Relaxed structures from a DFT study of SeEt2 adsorbed on bare Cu(111)

They can include metastable forms and reference structures, such as a clean host or a free molecule. Learned potentials proposed many of the starting structures, and made any amorphous part.

A slab (C4Cu64H10Se), relaxed in r2SCAN+rVV10 with the first 32 atoms held:
79
Lattice="10.07 0 0 -5.035 8.7209 0 0 0 27" pbc="T T F"
Cu 0 1.454 5
Cu 2.518 1.454 5
Cu 5.035 1.454 5
Cu 7.553 1.454 5
Cu -1.259 3.634 5
Cu 1.259 3.634 5
Cu 3.776 3.634 5
Cu 6.294 3.634 5
Cu -2.518 5.814 5
Cu 0 5.814 5
Cu 2.518 5.814 5
Cu 5.035 5.814 5
Cu -3.776 7.994 5
Cu -1.259 7.994 5
Cu 1.259 7.994 5
Cu 3.776 7.994 5
Cu 1.259 0.727 7.056
Cu 3.776 0.727 7.056
Cu 6.294 0.727 7.056
Cu 8.811 0.727 7.056
Cu 0 2.907 7.056
Cu 2.518 2.907 7.056
Cu 5.035 2.907 7.056
Cu 7.553 2.907 7.056
Cu -1.259 5.087 7.056
Cu 1.259 5.087 7.056
Cu 3.776 5.087 7.056
Cu 6.294 5.087 7.056
Cu -2.518 7.267 7.056
Cu 0 7.267 7.056
Cu 2.518 7.267 7.056
Cu 5.035 7.267 7.056
Cu 2.481 0.019 9.099
Cu 4.998 0.022 9.094
Cu 7.515 0.024 9.092
Cu 10.033 0.021 9.092
Cu 1.221 2.199 9.095
Cu 3.739 2.2 9.098
Cu 6.258 2.199 9.092
Cu 8.773 2.2 9.091
Cu -0.037 4.382 9.091
Cu 2.481 4.382 9.093
Cu 4.999 4.382 9.093
Cu 7.514 4.4 9.122
Cu -1.313 6.557 9.123
Cu 1.221 6.565 9.087
Cu 3.74 6.566 9.086
Cu 6.274 6.555 9.124
Cu -0.048 1.481 11.133
Cu 2.47 1.486 11.135
Cu 4.988 1.482 11.137
Cu 7.506 1.481 11.131
Cu -1.294 3.642 11.108
Cu 6.235 3.643 11.11
Cu 1.217 3.657 11.123
Cu 3.724 3.658 11.127
Cu -0.028 5.841 11.104
Cu 2.471 5.842 11.115
Cu 4.969 5.841 11.105
Cu -3.832 8.042 11.119
Cu -1.296 8.041 11.119
Cu 1.216 8.026 11.124
Cu 3.725 8.027 11.12
Cu -2.563 5.835 11.276
H 0.524 5.898 13.497
H 4.464 6.178 13.487
H -1.089 3.937 13.704
H 5.888 4.084 13.733
Se -2.541 6.012 13.706
C -1.125 4.797 14.378
C 6.003 4.947 14.393
C 0.202 5.512 14.472
C 4.75 5.786 14.471
H 0.974 4.812 14.803
H 3.916 5.173 14.821
H 4.872 6.633 15.148
H 0.161 6.349 15.171
H -1.484 4.475 15.357
H 6.329 4.61 15.379

A slab (C4Cu64H10Se), relaxed in r2SCAN+rVV10 with the first 32 atoms held:
79
Lattice="10.07 0 0 -5.035 8.7209 0 0 0 27" pbc="T T F"
Cu 0 1.454 5
Cu 2.518 1.454 5
Cu 5.035 1.454 5
Cu 7.553 1.454 5
Cu -1.259 3.634 5
Cu 1.259 3.634 5
Cu 3.776 3.634 5
Cu 6.294 3.634 5
Cu -2.518 5.814 5
Cu 0 5.814 5
Cu 2.518 5.814 5
Cu 5.035 5.814 5
Cu -3.776 7.994 5
Cu -1.259 7.994 5
Cu 1.259 7.994 5
Cu 3.776 7.994 5
Cu 1.259 0.727 7.056
Cu 3.776 0.727 7.056
Cu 6.294 0.727 7.056
Cu 8.811 0.727 7.056
Cu 0 2.907 7.056
Cu 2.518 2.907 7.056
Cu 5.035 2.907 7.056
Cu 7.553 2.907 7.056
Cu -1.259 5.087 7.056
Cu 1.259 5.087 7.056
Cu 3.776 5.087 7.056
Cu 6.294 5.087 7.056
Cu -2.518 7.267 7.056
Cu 0 7.267 7.056
Cu 2.518 7.267 7.056
Cu 5.035 7.267 7.056
Cu 2.481 0.022 9.094
Cu 4.997 0.037 9.12
Cu 7.514 0.022 9.098
Cu 10.033 0.023 9.097
Cu 1.221 2.204 9.091
Cu 3.754 2.192 9.122
Cu 6.243 2.193 9.119
Cu 8.775 2.203 9.093
Cu -0.038 4.381 9.093
Cu 2.478 4.381 9.091
Cu 4.997 4.38 9.093
Cu 7.519 4.381 9.089
Cu -1.295 6.56 9.091
Cu 1.219 6.563 9.091
Cu 3.739 6.562 9.095
Cu 6.258 6.564 9.097
Cu -0.046 1.481 11.135
Cu 2.448 1.478 11.116
Cu 7.53 1.482 11.116
Cu -1.303 3.662 11.131
Cu 1.208 3.66 11.126
Cu 3.72 3.678 11.111
Cu 6.258 3.679 11.104
Cu -2.567 5.839 11.128
Cu -0.046 5.836 11.125
Cu 2.469 5.843 11.126
Cu 4.989 5.848 11.126
Cu -3.829 8.02 11.131
Cu -1.319 8.007 11.108
Cu 1.221 8.001 11.116
Cu 3.735 8.018 11.13
Cu 4.98 1.486 11.258
H 3.764 3.965 13.411
H -1.485 7.522 13.493
Se 5.363 1.278 13.634
H 6.245 3.58 13.828
H 2.862 1.185 14.006
C 5.469 3.096 14.427
C 4.179 3.878 14.424
C 3.689 0.701 14.528
C -1.463 7.916 14.517
H 4.365 4.896 14.778
H -0.633 7.44 15.042
H -2.4 7.615 14.993
H 3.417 3.43 15.061
H 5.854 2.934 15.435
H 3.766 1.097 15.542

A slab (C4Cu64H10Se), relaxed in r2SCAN+rVV10 with the first 32 atoms held:
79
Lattice="10.07 0 0 -5.035 8.7209 0 0 0 27" pbc="T T F"
Cu 0 1.454 5
Cu 2.518 1.454 5
Cu 5.035 1.454 5
Cu 7.553 1.454 5
Cu -1.259 3.634 5
Cu 1.259 3.634 5
Cu 3.776 3.634 5
Cu 6.294 3.634 5
Cu -2.518 5.814 5
Cu 0 5.814 5
Cu 2.518 5.814 5
Cu 5.035 5.814 5
Cu -3.776 7.994 5
Cu -1.259 7.994 5
Cu 1.259 7.994 5
Cu 3.776 7.994 5
Cu 1.259 0.727 7.056
Cu 3.776 0.727 7.056
Cu 6.294 0.727 7.056
Cu 8.811 0.727 7.056
Cu 0 2.907 7.056
Cu 2.518 2.907 7.056
Cu 5.035 2.907 7.056
Cu 7.553 2.907 7.056
Cu -1.259 5.087 7.056
Cu 1.259 5.087 7.056
Cu 3.776 5.087 7.056
Cu 6.294 5.087 7.056
Cu -2.518 7.267 7.056
Cu 0 7.267 7.056
Cu 2.518 7.267 7.056
Cu 5.035 7.267 7.056
Cu 2.479 0.019 9.088
Cu 4.999 0.021 9.095
Cu 7.515 0.022 9.1
Cu 10.033 0.019 9.092
Cu 1.22 2.218 9.119
Cu 3.738 2.204 9.098
Cu 6.258 2.202 9.097
Cu 8.774 2.203 9.093
Cu -0.02 4.371 9.122
Cu 2.47 4.376 9.118
Cu 4.996 4.382 9.097
Cu 7.517 4.382 9.091
Cu -1.298 6.56 9.088
Cu 1.222 6.562 9.09
Cu 3.742 6.563 9.093
Cu 6.255 6.562 9.091
Cu -0.064 1.466 11.11
Cu 2.48 1.458 11.105
Cu 4.994 1.475 11.13
Cu 7.502 1.479 11.137
Cu -1.324 3.655 11.118
Cu 3.755 3.659 11.125
Cu 6.25 3.66 11.133
Cu -2.569 5.843 11.117
Cu 4.99 5.844 11.128
Cu -0.053 5.86 11.104
Cu 2.476 5.868 11.107
Cu -3.826 8.016 11.121
Cu -1.305 8.019 11.125
Cu 1.21 8.026 11.135
Cu 3.729 8.023 11.138
Cu 1.206 3.658 11.253
H -0.983 5.092 13.424
H 1.994 0.605 13.549
Se 1.817 3.666 13.592
H -0.071 2.021 13.969
H 1.287 6.049 13.978
C 0.863 2.183 14.51
C -0.614 5.116 14.456
C 0.893 5.172 14.497
C 1.726 0.944 14.557
H -1.029 6.012 14.928
H 1.174 0.128 15.031
H -1.013 4.244 14.976
H 2.649 1.116 15.113
H 0.648 2.571 15.507
H 1.285 5.156 15.515

A slab (C4Cu64H10Se), relaxed in rev-vdW-DF2 with the first 32 atoms held:
79
Lattice="10.204 0 0 -5.102 8.8369 0 0 0 27.3591" pbc="T T F"
Cu 0 1.473 5.066
Cu 2.551 1.473 5.066
Cu 5.102 1.473 5.066
Cu 7.653 1.473 5.066
Cu -1.276 3.682 5.066
Cu 1.276 3.682 5.066
Cu 3.826 3.682 5.066
Cu 6.378 3.682 5.066
Cu -2.551 5.891 5.066
Cu 0 5.891 5.066
Cu 2.551 5.891 5.066
Cu 5.102 5.891 5.066
Cu -3.826 8.1 5.066
Cu -1.276 8.1 5.066
Cu 1.276 8.1 5.066
Cu 3.826 8.1 5.066
Cu 1.276 0.737 7.15
Cu 3.826 0.737 7.15
Cu 6.378 0.737 7.15
Cu 8.928 0.737 7.15
Cu 0 2.946 7.15
Cu 2.551 2.946 7.15
Cu 5.102 2.946 7.15
Cu 7.653 2.946 7.15
Cu -1.276 5.155 7.15
Cu 1.276 5.155 7.15
Cu 3.826 5.155 7.15
Cu 6.378 5.155 7.15
Cu -2.551 7.364 7.15
Cu 0 7.364 7.15
Cu 2.552 7.364 7.15
Cu 5.102 7.364 7.15
Cu 2.517 0.018 9.217
Cu 5.069 0.02 9.211
Cu 7.618 0.022 9.212
Cu 10.169 0.019 9.211
Cu 1.241 2.226 9.214
Cu 3.792 2.227 9.217
Cu 6.344 2.226 9.21
Cu 8.893 2.227 9.209
Cu -0.035 4.437 9.209
Cu 2.517 4.437 9.211
Cu 5.069 4.438 9.21
Cu 7.617 4.458 9.242
Cu -1.328 6.641 9.242
Cu 6.361 6.639 9.242
Cu 1.241 6.651 9.204
Cu 3.793 6.651 9.204
Cu -0.023 5.915 11.247
Cu 5.042 5.914 11.248
Cu -0.043 1.497 11.283
Cu 2.508 1.502 11.284
Cu 5.06 1.497 11.285
Cu 7.612 1.496 11.281
Cu -1.305 3.687 11.256
Cu 1.238 3.703 11.273
Cu 3.78 3.703 11.275
Cu 6.324 3.688 11.256
Cu 2.509 5.916 11.264
Cu -3.877 8.144 11.266
Cu -1.308 8.143 11.265
Cu 1.237 8.128 11.273
Cu 3.781 8.128 11.27
Cu -2.592 5.907 11.433
H 0.512 6.137 13.713
H 4.519 6.14 13.71
H -1.02 4.106 13.913
H 6.049 4.109 13.917
Se -2.587 6.119 13.901
C -1.104 4.968 14.591
C 6.133 4.973 14.594
C 0.188 5.752 14.695
C 4.841 5.758 14.695
H 0.993 5.094 15.062
H 4.035 5.103 15.062
H 0.093 6.606 15.382
H 4.936 6.614 15.379
H -1.459 4.627 15.574
H 6.487 4.634 15.578

A slab (C4Cu64H10Se), relaxed in vdW-DF2 with the first 32 atoms held:
79
Lattice="10.6168 0 0 -5.3084 9.1944 0 0 0 28.4661" pbc="T T F"
Cu 0 1.533 5.271
Cu 2.655 1.533 5.271
Cu 5.308 1.533 5.271
Cu 7.963 1.533 5.271
Cu -1.327 3.831 5.271
Cu 1.327 3.831 5.271
Cu 3.981 3.831 5.271
Cu 6.636 3.831 5.271
Cu -2.655 6.13 5.271
Cu 0 6.13 5.271
Cu 2.655 6.13 5.271
Cu 5.308 6.13 5.271
Cu -3.981 8.428 5.271
Cu -1.327 8.428 5.271
Cu 1.327 8.428 5.271
Cu 3.981 8.428 5.271
Cu 1.327 0.766 7.439
Cu 3.981 0.766 7.439
Cu 6.636 0.766 7.439
Cu 9.289 0.766 7.439
Cu 0 3.065 7.439
Cu 2.655 3.065 7.439
Cu 5.308 3.065 7.439
Cu 7.963 3.065 7.439
Cu -1.327 5.363 7.439
Cu 1.327 5.363 7.439
Cu 3.981 5.363 7.439
Cu 6.636 5.363 7.439
Cu -2.655 7.662 7.439
Cu 0 7.662 7.439
Cu 2.655 7.662 7.439
Cu 5.308 7.662 7.439
Cu 2.63 0.013 9.585
Cu 5.286 0.014 9.58
Cu 7.938 0.016 9.584
Cu 10.591 0.014 9.579
Cu 1.302 2.31 9.585
Cu 3.956 2.311 9.587
Cu 6.613 2.309 9.578
Cu 9.264 2.31 9.578
Cu -0.025 4.61 9.576
Cu 2.629 4.611 9.582
Cu 5.285 4.61 9.578
Cu 7.937 4.636 9.625
Cu -3.984 6.9 9.622
Cu -1.375 6.902 9.623
Cu 1.303 6.914 9.572
Cu 3.957 6.915 9.573
Cu -0.026 1.546 11.748
Cu 5.284 1.546 11.747
Cu 7.939 1.545 11.745
Cu 2.628 1.552 11.748
Cu -1.336 3.822 11.713
Cu 1.307 3.842 11.738
Cu 3.95 3.842 11.738
Cu 6.597 3.823 11.713
Cu 0 6.144 11.699
Cu 2.63 6.145 11.73
Cu 5.26 6.142 11.701
Cu 1.307 8.445 11.738
Cu 3.953 8.446 11.736
Cu -4.016 8.466 11.722
Cu -1.342 8.464 11.722
Cu -2.677 6.135 11.947
H 4.804 6.237 14.431
H 0.452 6.395 14.43
H 6.397 4.247 14.555
H -1.038 4.328 14.563
Se -2.682 6.312 14.625
C 6.449 5.071 15.267
C -1.133 5.151 15.271
C 5.121 5.819 15.389
C 0.154 5.967 15.391
H 4.34 5.126 15.716
H 0.97 5.317 15.723
H 5.186 6.633 16.114
H 0.046 6.781 16.111
H 6.798 4.7 16.23
H -1.463 4.767 16.236

The free adsorbate (C4H10Se), relaxed in rev-vdW-DF2:
15
C4H10Se
Se 0.189 -0.6 1.666
C -0.984 -1.493 -0.883
C 0.296 -1.547 -0.067
H -1.832 -1.906 -0.319
H -1.237 -0.462 -1.169
H -0.872 -2.073 -1.813
H 1.152 -1.14 -0.623
H 0.548 -2.576 0.223
C 0.893 1.781 0.083
C -0.192 1.217 0.983
H 0.641 2.807 -0.227
H 1.863 1.806 0.598
H 1.011 1.183 -0.832
H -1.168 1.191 0.48
H -0.307 1.811 1.9

The free adsorbate (C4H10Se), relaxed in vdW-DF2:
15
C4H10Se
Se 0.189 -0.601 1.67
C -1.032 -1.568 -0.889
C 0.28 -1.573 -0.1
H -1.843 -2.008 -0.307
H -1.328 -0.555 -1.17
H -0.919 -2.145 -1.812
H 1.099 -1.138 -0.671
H 0.57 -2.583 0.19
C 0.945 1.846 0.116
C -0.181 1.259 0.972
H 0.692 2.866 -0.191
H 1.884 1.878 0.669
H 1.106 1.262 -0.792
H -1.127 1.224 0.432
H -0.334 1.836 1.883
